Relaxed structures from a DFT study of AlClF adsorbed on Al/Ni-terminated NiAl(110)

They can include metastable forms and reference structures, such as a clean host or a free molecule. Learned potentials proposed many of the starting structures, and made any amorphous part.

A slab (Al33ClFNi32), relaxed in rev-vdW-DF2 with the first 32 atoms held:
67
Lattice="9.9787 0 0 -3.3262 9.408 0 0 0 22.5" pbc="T T F"
Ni 0 0 6
Al 2.495 0 6
Ni 4.989 0 6
Al 7.484 0 6
Al -0.832 2.352 6
Ni 1.663 2.352 6
Al 4.158 2.352 6
Ni 6.652 2.352 6
Ni -1.663 4.704 6
Al 0.832 4.704 6
Ni 3.326 4.704 6
Al 5.821 4.704 6
Al -2.495 7.056 6
Ni 0 7.056 6
Al 2.495 7.056 6
Ni 4.989 7.056 6
Al 0.832 1.176 8.037
Ni 3.326 1.176 8.037
Al 5.821 1.176 8.037
Ni 8.316 1.176 8.037
Ni 0 3.528 8.037
Al 2.495 3.528 8.037
Ni 4.989 3.528 8.037
Al 7.484 3.528 8.037
Al -0.832 5.88 8.037
Ni 1.663 5.88 8.037
Al 4.158 5.88 8.037
Ni 6.653 5.88 8.037
Ni -1.663 8.232 8.037
Al 0.832 8.232 8.037
Ni 3.326 8.232 8.037
Al 5.821 8.232 8.037
Ni 0.003 0.009 10.033
Ni 1.66 2.357 10.034
Ni 6.663 2.353 10.034
Al 0.835 4.702 10.034
Ni 3.321 4.705 10.035
Al 5.825 4.698 10.036
Ni 4.982 7.051 10.032
Al -0.824 9.406 10.035
Ni 1.666 9.397 10.034
Al 4.173 2.341 10.05
Al -0.831 2.353 10.067
Ni -1.636 4.718 10.076
Ni -0.004 7.026 10.076
Al 2.494 7.055 10.067
Al 7.474 7.063 10.059
Al 4.162 9.405 10.066
Ni 3.34 1.142 11.966
Ni 8.323 1.17 11.99
Ni 5.026 3.526 11.966
Ni 0.062 3.558 12.004
Ni 1.656 5.812 12.004
Ni 6.604 5.863 11.953
Ni 3.335 8.228 11.99
Ni -1.663 8.284 11.953
Al 2.567 3.477 12.11
Al 0.834 1.194 12.176
Al 5.832 1.168 12.164
Al 7.51 3.52 12.158
Al 4.142 5.872 12.175
Al 0.848 8.21 12.157
Al 5.826 8.229 12.165
Al -0.943 5.959 12.287
Al 0.793 4.732 13.995
F -0.668 5.764 14.204
Cl 1.574 4.177 15.87

A slab (Al33ClFNi32), relaxed in rev-vdW-DF2 with the first 32 atoms held:
67
Lattice="9.9787 0 0 -3.3262 9.408 0 0 0 22.5" pbc="T T F"
Ni 0 0 6
Al 2.495 0 6
Ni 4.989 0 6
Al 7.484 0 6
Al -0.832 2.352 6
Ni 1.663 2.352 6
Al 4.158 2.352 6
Ni 6.652 2.352 6
Ni -1.663 4.704 6
Al 0.832 4.704 6
Ni 3.326 4.704 6
Al 5.821 4.704 6
Al -2.495 7.056 6
Ni 0 7.056 6
Al 2.495 7.056 6
Ni 4.989 7.056 6
Al 0.832 1.176 8.037
Ni 3.326 1.176 8.037
Al 5.821 1.176 8.037
Ni 8.316 1.176 8.037
Ni 0 3.528 8.037
Al 2.495 3.528 8.037
Ni 4.989 3.528 8.037
Al 7.484 3.528 8.037
Al -0.832 5.88 8.037
Ni 1.663 5.88 8.037
Al 4.158 5.88 8.037
Ni 6.653 5.88 8.037
Ni -1.663 8.232 8.037
Al 0.832 8.232 8.037
Ni 3.326 8.232 8.037
Al 5.821 8.232 8.037
Ni 4.986 0.013 10.034
Al 7.479 0.002 10.036
Ni 1.673 2.358 10.032
Al 0.828 4.709 10.036
Ni 3.333 4.702 10.036
Al 5.817 4.707 10.032
Ni -0.013 7.055 10.033
Ni 4.993 7.051 10.035
Ni 6.651 9.397 10.032
Al 2.491 0.003 10.067
Al -0.821 2.345 10.059
Al 4.159 2.356 10.073
Ni 6.653 2.377 10.068
Ni 8.292 4.695 10.069
Al 2.477 7.068 10.051
Al 7.48 7.053 10.073
Ni 8.312 1.129 11.954
Ni 3.32 1.182 11.992
Ni 0.043 3.548 11.954
Ni 5.016 3.601 12.019
Ni 6.592 5.831 12.019
Ni 1.622 5.879 11.964
Ni -1.671 8.237 11.992
Ni 3.314 8.271 11.964
Al 4.079 5.936 12.102
Al 0.828 1.179 12.161
Al 5.803 1.2 12.163
Al 2.514 3.537 12.177
Al 7.571 3.466 12.239
Al -0.859 5.889 12.163
Al 0.82 8.24 12.164
Al 5.819 8.211 12.177
Al 5.797 4.722 14.035
Cl 7.492 3.524 14.828
F 4.912 5.341 15.305
